Crystal record: AlTe3 (Cmcm)

AlTe3 was modelled from ScTe3 (Cmcm; itself a constructed crystal) by replacing Sc by Al.

The geometry is from rev-vdW-DF2 (VASP, 450 eV cutoff) under symmetry constraints.

Computing times, on virtual CPUs of a shared Intel Xeon server
Method | k-points | One run
rev-vdW-DF2 (VASP) | 9×9×9 | 3.4 min on 2 CPUs
r2SCAN+D3(BJ) (VASP) | 9×9×9 | 3 min on 6 CPUs
OFR2 (VASP) | 9×9×9 | 4.6 min on 2 CPUs
One run is the wall time to compute the 8-atom cell from scratch, at fixed geometry with those k-points, plus any analysis of its bands, orbitals and charges, which differs between methods.

An atom moved by 1.1 Å as the cell relaxed, so its bonds may not be those that it was built with. The cell's proportions changed by 23% as it relaxed. A machine-learned potential finds that this structure, once disturbed, distorts and gains at least 114 meV per atom. The density of states is a broadened average over interpolated bands, and can be 20% or more from the value at the Fermi level itself.

The crystal is orthorhombic (Cmcm). Its primitive cell in JSON:
{"lattice_angstrom": [[4.1384, 0.0, 0.0], [0.0, 0.0, 4.0785], [2.0692, -14.5067, 0.0]], "species": ["Al", "Al", "Te", "Te", "Te", "Te", "Te", "Te"], "fractional": [[0.2083, 0.75, 0.5834], [0.7917, 0.25, 0.4166], [0.305, 0.75, 0.3901], [0.695, 0.25, 0.6099], [0.5537, 0.75, 0.8926], [0.4463, 0.25, 0.1074], [0.9183, 0.75, 0.1635], [0.0817, 0.25, 0.8365]]}

Method | Formation energy (eV/atom) | Volume per atom (Å³) | Density of states at E_F (states/eV per atom)
rev-vdW-DF2 | −0.034 | 30.61 | 0.43

It has no band gap in rev-vdW-DF2, and the states at the Fermi level are mainly Te p.